Relaxed point defects in Ca3Si2O7 (P21/c)

Each is one defect in a periodic cell, named by the atoms that it adds and removes. Nearby atoms may have rearranged, and its site needn't be the most stable one. Unless it was free, the lattice is the bulk crystal's, which may come from another functional.

One interstitial Al atom (AlCa24O56Si16, charge +2, atomic moments summing to 0.4 μB), loosely relaxed in r2SCAN:
97
Lattice="5.2063 0 -9.1866 7.8582 -8.89 0.0058 -7.8582 -8.89 -0.0058" pbc="T T T"
Ca 7.501 -3.896 -9.113
Al 8.217 -9.834 -8.776
O 5.5 -14.769 -8.544
O 5.156 -5.866 -8.519
Si 4.636 -11.442 -8.367
O 8.233 -8.1 -8.404
O 0.449 -7.927 -8.387
Si 4.726 -2.633 -8.445
O 4.676 -1.012 -8.429
O 4.452 -9.844 -8.286
O 9.005 -5.461 -7.905
O 3.311 -3.182 -7.896
O 1.047 -5.271 -7.838
O 3.361 -12.185 -7.738
Ca 2.142 -9.678 -7.69
Ca -1.794 -8.274 -7.683
Ca 5.702 -8.108 -7.627
O 0.481 -11.24 -7.514
O 5.978 -11.895 -7.448
O 5.883 -3.135 -7.36
O 8.418 -10.845 -7.346
Si 8.518 -6.871 -7.329
Si 0.694 -6.759 -7.306
Ca 10.675 -9.631 -7.244
Si -0.753 -11.287 -6.462
O 1.977 -7.439 -6.466
Si 7.061 -11.157 -6.415
O 7.241 -6.792 -6.36
O 9.666 -7.592 -6.346
O -3.543 -7.976 -6.189
O -0.527 -6.78 -6.238
Ca 5.68 -14.086 -6.131
Ca 1.852 -12.727 -6.134
Ca 1.878 -3.757 -6.121
Ca 5.626 -5.199 -6.02
O -1.183 -9.83 -5.921
O 6.529 -9.749 -5.878
O 4.494 -7.636 -5.804
O 3.361 -14.396 -5.597
Si 3.161 -15.985 -5.465
O 3.323 -5.316 -5.464
O -0.467 -12.461 -5.395
O 7.416 -12.37 -5.444
Si 3.126 -6.915 -5.39
O 2.467 -10.278 -5.242
O 2.74 -1.591 -5.168
Ca 0.356 -8.377 -4.693
Ca 8.028 -8.3 -4.669
Ca 4.755 -9.435 -4.464
Ca -2.968 -9.418 -4.44
O 2.905 -16.425 -3.93
O 2.58 -7.349 -3.918
O -2.189 -5.356 -3.856
Si 2.014 -10.801 -3.767
O 1.919 -12.411 -3.726
O 5.684 -5.381 -3.747
Si 2.061 -1.938 -3.724
O 1.834 -3.534 -3.645
O 8.519 -10.096 -3.413
O -1.455 -7.969 -3.305
O 0.647 -10.14 -3.246
O 6.308 -8.036 -3.209
Ca 3.376 -14.057 -3.121
Ca -0.469 -12.535 -3.114
Ca -0.463 -3.654 -3.14
Ca 3.388 -5.024 -3.024
O -2.206 -11.025 -2.937
Si -1.873 -6.507 -2.766
O 5.691 -10.972 -2.738
O 3.229 -10.252 -2.729
Si 5.924 -6.561 -2.676
O -4.706 -10.305 -2.594
O -0.633 -5.757 -1.917
O -0.677 -14.787 -1.795
Si -3.377 -10.981 -1.818
Si 4.392 -11.026 -1.798
Ca 2.815 -7.852 -1.707
O -3.071 -6.553 -1.679
Ca 7.217 -9.616 -1.59
O 4.687 -6.578 -1.636
O 1.924 -14.644 -1.478
Ca -0.769 -9.559 -1.541
Ca -4.76 -8.084 -1.483
O -3.733 -12.454 -1.265
O 3.967 -12.491 -1.308
O 1.912 -5.676 -1.271
O 0.753 -16.909 -0.915
Si 0.596 -15.313 -0.868
O 0.619 -7.895 -0.881
O -3.048 -9.801 -0.777
Si 0.487 -6.282 -0.813
O -0.23 -11.961 -0.685
O -0.017 -3.095 -0.739
O 4.504 -9.952 -0.535
Ca -2.202 -13.867 -0.066
Ca -2.319 -5.013 -0.068
Ca 2.081 -12.971 -0.017

One interstitial Ag atom (AgCa24O56Si16, charge +1), loosely relaxed in r2SCAN:
97
Lattice="5.2063 0 -9.1866 7.8582 -8.89 0.0058 -7.8582 -8.89 -0.0058" pbc="T T T"
Ca 7.408 -3.924 -9.112
Ca 7.437 -13.052 -9.014
O 5.465 -14.72 -8.529
O 5.327 -5.954 -8.536
O 0.448 -7.99 -8.358
O 8.244 -7.987 -8.387
Si 4.591 -2.542 -8.357
Si 4.615 -11.376 -8.309
O 4.479 -0.933 -8.285
O 4.461 -9.767 -8.222
O 3.208 -12.06 -7.957
O 8.984 -5.357 -7.877
O 3.203 -3.18 -7.851
O 1.193 -5.378 -7.842
Ca 2.117 -9.703 -7.732
Ca 10.028 -9.714 -7.677
O 0.396 -11.209 -7.567
O 8.153 -11.171 -7.627
Ca -1.862 -8.242 -7.648
Ca 5.913 -8.142 -7.555
Si 0.766 -6.831 -7.285
Si 8.582 -6.818 -7.32
O 5.787 -3.085 -7.325
O 5.701 -11.941 -7.178
Si -0.803 -11.258 -6.481
O 9.859 -7.524 -6.485
Si 7.03 -11.24 -6.433
O 2.021 -7.532 -6.419
Ca 1.833 -12.661 -6.158
O -0.449 -6.773 -6.219
O 7.394 -6.758 -6.223
Ca 1.841 -3.791 -6.115
Ca 5.664 -14.176 -6.047
O -3.288 -7.639 -5.951
Ca 5.669 -5.242 -6.03
O -1.207 -9.804 -5.913
O 6.668 -9.773 -5.875
O 4.586 -7.611 -5.836
O 3.324 -14.261 -5.529
O 3.325 -5.357 -5.47
Si 3.189 -15.87 -5.447
O -0.477 -12.434 -5.43
O 7.442 -12.413 -5.418
Si 3.193 -6.964 -5.375
O 2.4 -1.457 -5.277
O 2.476 -10.327 -5.236
Ca 0.37 -8.376 -4.664
Ca 8.237 -8.352 -4.651
Ca -3.046 -9.416 -4.53
Ca 4.819 -9.432 -4.497
O 2.749 -16.346 -3.953
O 2.743 -7.421 -3.878
Si 1.99 -10.814 -3.759
O -2.165 -5.344 -3.776
O 5.711 -5.324 -3.77
Si 1.979 -1.916 -3.767
O 1.876 -12.423 -3.703
O 1.865 -3.524 -3.669
O 0.593 -10.174 -3.274
O 8.461 -10.15 -3.253
O -1.486 -7.996 -3.31
O 6.404 -7.969 -3.253
Ca -0.459 -12.504 -3.166
Ca 3.382 -14.001 -3.064
Ca -0.473 -3.629 -3.127
Ca 3.387 -5.07 -3.046
O -2.205 -11.029 -2.942
O 5.618 -11.031 -2.938
O -4.672 -10.262 -2.756
O 3.138 -10.27 -2.664
Si -1.855 -6.534 -2.733
Si 6.027 -6.497 -2.717
O -0.574 -14.679 -1.853
Si -3.425 -10.971 -1.878
O -0.555 -5.873 -1.9
Si 4.428 -10.996 -1.84
Ca -0.863 -9.526 -1.577
O -3.044 -6.576 -1.637
O 4.831 -6.515 -1.627
Ca 7.057 -9.566 -1.536
Ca -4.795 -8.068 -1.471
Ca 3.136 -7.93 -1.537
O 2.009 -14.678 -1.371
O 4.018 -12.45 -1.275
O -3.829 -12.425 -1.312
O 1.997 -5.739 -1.302
O 0.685 -16.876 -0.881
O 0.758 -8.031 -0.93
Si 0.61 -15.268 -0.84
O -3.112 -9.79 -0.827
O 4.729 -9.812 -0.781
Si 0.61 -6.409 -0.839
O -0.191 -3.04 -0.664
O 0.049 -11.745 -0.594
Ag 1.907 -10.17 -0.275
Ca -2.27 -13.874 -0.068
Ca -2.199 -4.98 -0.083

One interstitial Ag atom (AgCa24O56Si16, charge +3), loosely relaxed in r2SCAN:
97
Lattice="5.2063 0 -9.1866 7.8582 -8.89 0.0058 -7.8582 -8.89 -0.0058" pbc="T T T"
Ca 7.359 -12.76 -9.081
Ca 7.619 -3.875 -9.079
O 5.03 -6.144 -8.808
O 5.193 -14.843 -8.624
Ag 3.287 -7.163 -8.553
Si 4.65 -11.486 -8.402
O 4.583 -9.871 -8.372
Si 4.583 -2.529 -8.372
O 4.445 -0.934 -8.382
O 8.435 -7.982 -8.316
O 1.349 -7.773 -8.175
O 3.262 -12.089 -7.852
Ca 6.16 -8.4 -7.752
O 8.997 -5.333 -7.764
O 1.164 -5.146 -7.788
Ca 9.997 -9.714 -7.679
Ca -2.162 -8.184 -7.681
O 3.253 -3.101 -7.675
Ca 2.323 -9.891 -7.634
O 8.251 -11.176 -7.478
O 0.442 -11.098 -7.54
O 5.892 -3.087 -7.507
O 5.81 -12.036 -7.336
Si 8.565 -6.793 -7.229
Si 0.785 -6.567 -7.168
O -0.698 -6.835 -6.658
O 3.927 -7.658 -6.646
Si -0.819 -11.196 -6.538
Si 7.029 -11.305 -6.429
O 7.193 -6.812 -6.352
O 9.693 -7.449 -6.172
Ca 1.827 -12.649 -6.099
Ca 5.554 -14.143 -6.007
O -1.386 -9.785 -6.015
Ca 5.775 -5.085 -5.996
Ca 1.864 -3.729 -6.003
O 4.452 -16.519 -5.901
O 6.561 -9.847 -5.894
O 1.563 -6.874 -5.723
O -0.512 -12.35 -5.456
O 3.556 -5.243 -5.48
O 3.278 -14.231 -5.392
O 7.329 -12.491 -5.374
Si 3.173 -6.797 -5.417
Si 3.14 -15.838 -5.272
O 2.518 -10.306 -5.295
O 2.407 -1.419 -5.128
Ca 0.002 -8.385 -4.812
Ca 8.161 -8.521 -4.681
Ca -3.199 -9.459 -4.51
Ca 4.741 -9.387 -4.525
O 3.457 -7.454 -3.99
Si 1.966 -10.711 -3.813
O 5.798 -5.327 -3.768
O 2.902 -16.3 -3.728
O 1.826 -12.321 -3.697
O -2.356 -5.373 -3.567
O 1.911 -3.557 -3.587
Si 1.989 -1.943 -3.636
O 0.551 -10.057 -3.442
O -1.662 -8.045 -3.275
O 6.4 -8.018 -3.34
Ca -0.478 -12.508 -3.158
O 8.425 -10.232 -3.186
Ca -0.496 -3.578 -3.109
Ca 3.23 -13.922 -3.023
O -2.226 -11.006 -2.98
O 5.549 -10.998 -3.009
Ca 3.549 -5.056 -2.984
Si 6.13 -6.539 -2.757
O 3.097 -10.145 -2.726
Si -1.768 -6.565 -2.68
O -4.704 -10.276 -2.587
O -0.26 -5.991 -2.3
O -0.323 -14.831 -2.069
Si 4.359 -10.893 -1.925
Si -3.36 -10.957 -1.83
Ca -0.719 -9.635 -1.615
Ca 7.032 -9.522 -1.55
O 4.998 -6.538 -1.594
O 3.876 -12.329 -1.363
Ca -4.683 -8.081 -1.42
Ca 3.27 -8.034 -1.421
O -3.692 -12.432 -1.264
O -2.624 -6.602 -1.234
O 2.073 -5.731 -1.156
O 2.142 -14.68 -1.127
O 0.88 -8.084 -1.016
Si 0.675 -6.491 -1.038
O 0.888 -16.931 -0.832
Si 0.678 -15.314 -0.84
O -3.013 -9.782 -0.778
O 4.749 -9.799 -0.81
O -0.128 -11.976 -0.707
O -0.477 -3.121 -0.697
Ca -2.407 -4.475 -0.183
Ca -2.162 -13.93 -0.008

One interstitial Ag atom (AgCa24O56Si16, charge -1), loosely relaxed in r2SCAN:
97
Lattice="5.2063 0 -9.1866 7.8582 -8.89 0.0058 -7.8582 -8.89 -0.0058" pbc="T T T"
Ca 7.372 -12.786 -9.08
Ca 7.43 -3.999 -9.106
Ag 3.446 -7.404 -8.603
O 5.291 -14.822 -8.517
O 5.897 -5.761 -8.484
O 8.324 -7.966 -8.37
Si 4.636 -11.482 -8.322
O 4.605 -9.885 -8.265
O 0.408 -8.007 -8.258
Si 4.592 -2.498 -8.343
O 4.465 -0.886 -8.264
O 9.047 -5.339 -7.866
O 3.183 -3.131 -7.887
O 3.231 -12.078 -7.822
O 1.038 -5.301 -7.805
Ca 2.138 -9.768 -7.675
Ca 9.984 -9.689 -7.736
O 0.359 -11.224 -7.559
O 8.24 -11.172 -7.551
Ca -1.896 -8.197 -7.608
Ca 6.053 -8.235 -7.639
O 5.812 -12.023 -7.261
Si 8.649 -6.799 -7.311
O 5.731 -3.043 -7.262
Si 0.738 -6.791 -7.239
Si -0.827 -11.254 -6.46
O 9.958 -7.506 -6.523
Si 7.071 -11.249 -6.434
O 1.893 -7.452 -6.192
O -0.527 -6.763 -6.208
O 7.501 -6.773 -6.17
Ca 1.802 -12.673 -6.129
Ca 5.72 -5.293 -6.088
Ca 1.849 -3.771 -6.127
Ca 5.683 -14.138 -6.006
O -1.213 -9.796 -5.877
O 6.655 -9.798 -5.873
O 4.625 -7.604 -5.923
O -3.247 -7.609 -5.824
O 3.333 -14.237 -5.475
O 3.372 -5.338 -5.478
Si 3.2 -15.849 -5.409
O -0.493 -12.426 -5.405
O 7.437 -12.401 -5.375
Si 3.256 -6.948 -5.375
O 2.382 -10.323 -5.283
O 2.458 -1.391 -5.246
Ca 0.285 -8.359 -4.657
Ca 8.291 -8.359 -4.64
Ca -3.038 -9.41 -4.477
Ca 4.843 -9.338 -4.474
O 2.651 -16.305 -3.944
Si 1.975 -10.77 -3.772
O 3.016 -7.447 -3.843
O 5.736 -5.355 -3.779
O -2.064 -5.275 -3.766
Si 2.026 -1.897 -3.756
O 1.843 -12.38 -3.687
O 1.932 -3.503 -3.705
O 6.437 -7.987 -3.261
O 8.498 -10.158 -3.24
O 0.608 -10.117 -3.237
O -1.469 -7.937 -3.214
Ca 3.32 -13.976 -3.065
Ca -0.471 -12.504 -3.113
Ca 3.456 -5.076 -3.073
Ca -0.41 -3.61 -3.1
O -2.18 -10.996 -2.932
O 5.662 -11.021 -2.94
O 3.195 -10.217 -2.778
O -4.642 -10.251 -2.719
Si -1.854 -6.457 -2.689
Si 6.049 -6.52 -2.713
O -0.518 -14.714 -1.904
Si -3.39 -10.986 -1.856
Si 4.43 -10.927 -1.897
O -3.192 -6.442 -1.79
O -0.623 -5.774 -1.749
O 4.882 -6.548 -1.594
Ca 7.096 -9.551 -1.524
Ca -0.777 -9.485 -1.472
Ca 3.118 -8.012 -1.492
O 1.984 -5.679 -1.523
Ca -4.734 -8.057 -1.355
O 1.999 -14.588 -1.254
O -3.772 -12.454 -1.321
O 3.934 -12.354 -1.339
O 0.762 -16.871 -0.892
O 0.834 -7.947 -0.935
Si 0.611 -15.264 -0.812
O -3.102 -9.845 -0.767
O 4.766 -9.764 -0.836
Si 0.678 -6.335 -0.828
O -0.144 -12.004 -0.62
O -0.147 -2.953 -0.648
Ca -2.433 -4.813 -0.171
Ca -2.179 -13.861 -0.064

One interstitial Ag atom (AgCa24O56Si16, atomic moments summing to 0.6 μB), loosely relaxed in r2SCAN:
97
Lattice="5.2063 0 -9.1866 7.8582 -8.89 0.0058 -7.8582 -8.89 -0.0058" pbc="T T T"
Ca 7.41 -3.904 -9.096
Ca 7.52 -13.036 -9.008
O 5.482 -14.766 -8.514
O 5.344 -5.858 -8.525
O 8.27 -7.961 -8.389
Si 4.534 -11.425 -8.337
O 4.441 -9.809 -8.267
O 0.444 -7.996 -8.344
Si 4.606 -2.523 -8.345
O 4.475 -0.914 -8.266
O 8.991 -5.334 -7.872
O 3.216 -3.181 -7.879
O 1.227 -5.396 -7.84
O 3.182 -12.047 -7.728
Ca 2.105 -9.739 -7.694
Ca 10.013 -9.703 -7.713
O 0.357 -11.21 -7.555
Ca -1.858 -8.231 -7.64
Ca 5.931 -8.184 -7.621
O 8.308 -11.254 -7.501
O 5.795 -11.974 -7.373
Si 0.779 -6.84 -7.276
Si 8.595 -6.796 -7.323
O 5.758 -3.068 -7.271
Si 7.046 -11.278 -6.477
O 9.859 -7.512 -6.468
Si -0.821 -11.246 -6.448
O 2.038 -7.545 -6.423
O -0.427 -6.763 -6.202
O 7.395 -6.756 -6.233
Ca 5.658 -14.174 -6.056
Ca 1.775 -12.689 -6.102
Ca 1.848 -3.783 -6.124
O -3.281 -7.611 -5.95
Ca 5.679 -5.244 -6.027
O -1.209 -9.784 -5.892
O 6.653 -9.812 -5.932
O 4.597 -7.636 -5.861
O 3.31 -14.257 -5.49
O 3.345 -5.369 -5.483
Si 3.192 -15.864 -5.433
O 7.341 -12.458 -5.422
O -0.502 -12.414 -5.386
Si 3.213 -6.977 -5.384
O 2.329 -10.311 -5.271
O 2.469 -1.437 -5.265
Ca 0.39 -8.399 -4.658
Ca 8.234 -8.353 -4.678
Ca -3.058 -9.388 -4.523
Ca 4.867 -9.435 -4.493
O 2.765 -16.365 -3.942
O 2.757 -7.418 -3.884
Si 1.985 -10.814 -3.762
O -2.187 -5.352 -3.784
O 5.71 -5.336 -3.753
Si 1.995 -1.903 -3.776
O 1.865 -12.422 -3.68
O 1.876 -3.514 -3.703
O 8.456 -10.15 -3.302
O -1.453 -7.976 -3.291
O 6.397 -7.98 -3.263
O 0.619 -10.16 -3.214
Ca 3.383 -13.998 -3.058
Ca -0.487 -12.488 -3.096
Ca -0.462 -3.633 -3.149
O -2.248 -10.993 -2.986
Ca 3.393 -5.073 -3.045
O 5.699 -11.027 -2.931
O 3.261 -10.282 -2.825
O -4.707 -10.248 -2.714
Si -1.853 -6.52 -2.727
Si 6.021 -6.514 -2.699
O -0.559 -14.727 -1.856
Si -3.429 -10.956 -1.88
Si 4.466 -10.99 -1.875
O -0.586 -5.789 -1.887
O -3.035 -6.581 -1.625
O 4.824 -6.522 -1.611
Ca 7.09 -9.575 -1.537
Ca -0.841 -9.532 -1.545
Ca -4.776 -8.071 -1.452
Ca 3.092 -7.958 -1.511
O 2.019 -14.667 -1.357
O 4.087 -12.458 -1.315
O -3.83 -12.412 -1.317
O 1.982 -5.692 -1.323
O 0.727 -16.89 -0.888
O 0.684 -7.937 -0.913
Si 0.627 -15.281 -0.833
O -3.112 -9.792 -0.812
O 4.767 -9.799 -0.824
Si 0.59 -6.33 -0.834
O -0.507 -11.983 -0.674
O -0.111 -2.988 -0.644
Ag 1.885 -10.269 -0.346
Ca -2.232 -13.754 -0.094
Ca -2.183 -4.972 -0.084

One interstitial Ag atom (AgCa24O56Si16, charge +2, atomic moments summing to 0.9 μB), loosely relaxed in r2SCAN:
97
Lattice="5.2063 0 -9.1866 7.8582 -8.89 0.0058 -7.8582 -8.89 -0.0058" pbc="T T T"
Ca 7.405 -12.757 -9.08
Ca 7.619 -3.914 -9.075
O 5.11 -6.05 -8.754
O 5.187 -14.842 -8.641
Ag 3.313 -7.245 -8.552
Si 4.649 -11.476 -8.408
O 4.576 -9.863 -8.377
Si 4.568 -2.512 -8.383
O 4.446 -0.914 -8.379
O 8.412 -7.981 -8.307
O 1.216 -7.832 -8.191
O 3.27 -12.085 -7.84
O 9.012 -5.341 -7.765
O 1.163 -5.182 -7.781
Ca 9.997 -9.703 -7.693
Ca 6.104 -8.338 -7.731
Ca -2.12 -8.18 -7.684
O 3.246 -3.094 -7.681
Ca 2.304 -9.883 -7.628
O 8.263 -11.164 -7.486
O 0.448 -11.138 -7.535
O 5.88 -3.075 -7.522
O 5.824 -12.021 -7.355
Si 8.572 -6.795 -7.223
Si 0.77 -6.617 -7.177
O -0.71 -6.801 -6.598
Si -0.825 -11.21 -6.545
O 4.035 -7.722 -6.492
Si 7.035 -11.281 -6.443
O 7.223 -6.796 -6.318
O 9.708 -7.462 -6.182
Ca 1.826 -12.655 -6.095
Ca 5.573 -14.115 -6.008
O -1.37 -9.792 -6.017
Ca 5.736 -5.113 -6.031
Ca 1.858 -3.745 -6.013
O 4.456 -16.527 -5.929
O 6.565 -9.827 -5.909
O 1.598 -6.966 -5.764
O -0.536 -12.373 -5.466
O 3.526 -5.272 -5.462
O 3.283 -14.234 -5.409
O 7.337 -12.46 -5.384
Si 3.193 -6.844 -5.374
Si 3.156 -15.841 -5.285
O 2.506 -10.325 -5.274
O 2.423 -1.411 -5.13
Ca 0.021 -8.397 -4.806
Ca 8.144 -8.508 -4.688
Ca -3.192 -9.434 -4.506
Ca 4.714 -9.354 -4.548
O 3.394 -7.438 -3.89
Si 1.965 -10.741 -3.791
O 5.773 -5.331 -3.776
O 2.93 -16.302 -3.74
O 1.829 -12.352 -3.684
O -2.316 -5.363 -3.654
O 1.901 -3.549 -3.597
Si 1.988 -1.936 -3.643
O 0.548 -10.087 -3.425
O -1.623 -8.028 -3.292
O 6.386 -8.016 -3.347
Ca -0.488 -12.517 -3.163
O 8.426 -10.217 -3.196
Ca -0.512 -3.581 -3.125
Ca 3.286 -13.939 -3.016
O -2.234 -11.006 -2.989
O 5.548 -10.976 -3.029
Ca 3.522 -5.069 -2.989
Si 6.116 -6.537 -2.762
O 3.088 -10.175 -2.7
Si -1.788 -6.541 -2.703
O -4.708 -10.275 -2.586
O -0.306 -5.938 -2.237
O -0.329 -14.828 -2.089
Si 4.38 -10.899 -1.918
Si -3.364 -10.962 -1.834
Ca -0.725 -9.607 -1.613
Ca 7.03 -9.509 -1.556
O 5.007 -6.542 -1.578
Ca -4.657 -8.055 -1.386
Ca 3.236 -8.018 -1.423
O -3.699 -12.435 -1.269
O 3.944 -12.346 -1.346
O -2.709 -6.587 -1.331
O 2.089 -5.726 -1.198
O 2.125 -14.652 -1.145
O 0.847 -8.042 -0.998
Si 0.667 -6.438 -0.995
Si 0.675 -15.306 -0.859
O 0.886 -16.922 -0.845
O -3.006 -9.797 -0.777
O 4.753 -9.781 -0.82
O -0.142 -11.979 -0.711
O -0.493 -3.08 -0.717
Ca -2.338 -4.557 -0.16
Ca -2.153 -13.923 -0.012

One interstitial P atom (Ca24O56PSi16, charge -3), loosely relaxed in r2SCAN:
97
Lattice="5.2063 0 -9.1866 7.8582 -8.89 0.0058 -7.8582 -8.89 -0.0058" pbc="T T T"
Ca 7.388 -12.834 -9.077
Ca 7.419 -3.98 -9.132
O 5.243 -14.894 -8.557
P 3.081 -7.326 -8.471
O 5.914 -5.729 -8.522
Si 4.652 -11.563 -8.385
O 4.709 -9.982 -8.402
O 8.222 -7.974 -8.394
Si 4.56 -2.525 -8.372
O 4.431 -0.913 -8.276
O 0.329 -8.266 -8.088
O 9.005 -5.334 -7.933
O 3.148 -3.157 -7.936
O 3.239 -12.095 -7.829
Ca 9.956 -9.699 -7.769
O 0.895 -5.281 -7.804
Ca 2.21 -9.771 -7.691
Ca 5.804 -8.147 -7.715
O 8.228 -11.156 -7.588
Ca -1.89 -8.218 -7.613
O 0.331 -11.255 -7.538
Si 8.605 -6.797 -7.371
O 5.832 -12.081 -7.317
Si 0.969 -6.904 -7.331
O 5.696 -3.083 -7.293
O 9.993 -7.477 -6.69
Si -0.88 -11.29 -6.471
Si 7.049 -11.233 -6.484
O -0.473 -6.802 -6.329
Ca 1.765 -12.663 -6.162
O 7.534 -6.733 -6.166
Ca 1.81 -3.855 -6.175
Ca 5.786 -14.195 -6.098
Ca 5.695 -5.312 -6.1
O -1.336 -9.861 -5.877
O 6.588 -9.793 -5.936
O 1.82 -7.399 -5.876
O -3.266 -7.603 -5.833
O 4.706 -7.557 -5.82
O 3.339 -14.208 -5.564
Si 3.169 -15.817 -5.511
O -0.542 -12.452 -5.406
O 7.439 -12.349 -5.399
O 3.401 -5.314 -5.419
O 2.395 -10.355 -5.282
Si 3.295 -6.936 -5.322
O 2.446 -1.38 -5.267
Ca 0.115 -8.38 -4.762
Ca 8.246 -8.361 -4.68
Ca -3.139 -9.402 -4.491
Ca 4.825 -9.329 -4.457
O 2.521 -16.247 -4.087
O -1.956 -5.258 -3.886
Si 1.928 -10.75 -3.777
O 3.226 -7.426 -3.753
O 5.737 -5.369 -3.756
Si 1.996 -1.906 -3.788
O 1.772 -12.363 -3.698
O 1.911 -3.51 -3.737
O 8.454 -10.177 -3.294
O 0.565 -10.082 -3.252
O 6.434 -8.021 -3.26
O -1.534 -7.919 -3.242
Ca 3.189 -14.003 -3.134
Ca -0.515 -12.504 -3.108
Ca 3.457 -5.083 -3.08
Ca -0.427 -3.606 -3.135
O -2.233 -11.008 -2.995
O 5.628 -11.032 -2.949
O 3.149 -10.221 -2.77
Si -1.872 -6.409 -2.771
O -4.684 -10.271 -2.734
Si 6.046 -6.555 -2.71
O -0.473 -14.783 -1.96
O -3.264 -6.346 -1.991
Si -3.426 -11.029 -1.904
Si 4.393 -10.942 -1.909
O -0.679 -5.743 -1.77
O 1.93 -5.647 -1.579
Ca 7.103 -9.563 -1.533
Ca 3.074 -8.004 -1.502
O 4.919 -6.583 -1.549
O -3.786 -12.498 -1.363
O 3.888 -12.369 -1.374
Ca -0.902 -9.343 -1.437
O 2.009 -14.626 -1.238
Ca -4.495 -8.005 -1.082
O 0.769 -7.893 -0.976
O 0.81 -16.926 -0.894
O 4.744 -9.774 -0.855
Si 0.628 -6.289 -0.86
Si 0.623 -15.326 -0.834
O -3.122 -9.946 -0.781
O -0.216 -12.187 -0.66
O -0.139 -2.931 -0.68
Ca -2.497 -4.934 -0.169
Ca -2.152 -13.899 -0.059

One interstitial P atom (Ca24O56PSi16, charge -1), loosely relaxed in r2SCAN:
97
Lattice="5.2063 0 -9.1866 7.8582 -8.89 0.0058 -7.8582 -8.89 -0.0058" pbc="T T T"
Ca 7.256 -12.816 -9.067
Ca 7.345 -4.165 -9.027
P 4.728 -6.248 -8.828
O 5.449 -14.789 -8.505
Si 4.535 -2.536 -8.368
Si 4.602 -11.405 -8.35
O 4.555 -9.801 -8.328
O 0.477 -7.958 -8.296
O 8.216 -8.008 -8.325
O 4.443 -0.916 -8.287
O 6.14 -5.909 -7.981
O 3.198 -12.018 -7.877
O 9.045 -5.405 -7.86
O 3.126 -3.102 -7.823
Ca 2.137 -9.684 -7.67
Ca 9.951 -9.738 -7.72
O 0.987 -5.312 -7.736
O 0.379 -11.232 -7.57
Ca -1.849 -8.294 -7.596
O 8.198 -11.219 -7.533
Ca 6.035 -8.256 -7.506
O 5.746 -3.096 -7.377
O 5.743 -11.976 -7.268
Si 8.611 -6.844 -7.265
Si 0.723 -6.81 -7.188
O 9.952 -7.607 -6.563
Si -0.847 -11.281 -6.517
Si 7.027 -11.282 -6.419
O 2.02 -7.45 -6.341
Ca 1.784 -12.685 -6.184
Ca 5.648 -14.199 -6.104
O -0.479 -6.838 -6.109
Ca 1.817 -3.785 -6.067
O -1.302 -9.856 -5.953
O 7.609 -6.785 -5.994
O -3.257 -7.65 -5.911
O 4.644 -7.598 -5.854
Ca 5.78 -5.289 -5.885
O 6.637 -9.84 -5.82
O 3.277 -14.284 -5.618
Si 3.198 -15.891 -5.479
O 7.363 -12.466 -5.383
O -0.526 -12.449 -5.444
Si 3.269 -6.921 -5.382
O 3.393 -5.312 -5.438
O 2.493 -10.342 -5.302
O 2.386 -1.437 -5.185
Ca -3.066 -9.5 -4.558
Ca 8.318 -8.411 -4.585
Ca 4.791 -9.388 -4.472
Ca 0.458 -8.134 -4.312
O 2.711 -16.307 -3.97
O 2.912 -7.41 -3.872
O -2.416 -5.354 -3.887
O 1.862 -12.424 -3.759
Si 1.953 -10.808 -3.84
Si 1.976 -1.945 -3.689
O 5.738 -5.336 -3.644
O 1.88 -3.551 -3.644
O 0.502 -10.259 -3.429
O -1.722 -8.087 -3.35
Ca -0.471 -12.493 -3.156
O 8.43 -10.226 -3.195
O 6.423 -8.002 -3.226
Ca 3.28 -14.014 -3.117
Ca -0.505 -3.6 -3.118
O 5.548 -11.053 -2.96
Ca 3.455 -5.074 -3.024
O -2.255 -11.071 -2.904
Si -1.91 -6.538 -2.928
O 3.089 -10.209 -2.761
O -0.312 -6.008 -2.751
O -4.706 -10.271 -2.659
Si 6.081 -6.543 -2.636
O -0.465 -14.75 -1.857
Si 4.328 -10.943 -1.907
Si -3.446 -10.995 -1.807
O 0.903 -8.115 -1.827
Ca -0.823 -9.558 -1.576
O -2.88 -6.471 -1.631
Ca 7.047 -9.572 -1.497
Si 0.613 -6.56 -1.472
O 4.918 -6.581 -1.515
O 3.801 -12.358 -1.352
Ca -4.657 -8.036 -1.396
Ca 3.177 -8.045 -1.448
O 2.021 -5.785 -1.445
O 2.087 -14.669 -1.263
O -3.842 -12.451 -1.241
O 0.793 -16.921 -0.872
Si 0.685 -15.315 -0.799
O -3.097 -9.804 -0.774
O 4.708 -9.803 -0.832
O -0.334 -2.978 -0.711
O -0.148 -11.938 -0.64
Ca -2.653 -4.756 -0.104
Ca -2.209 -13.844 -0.039
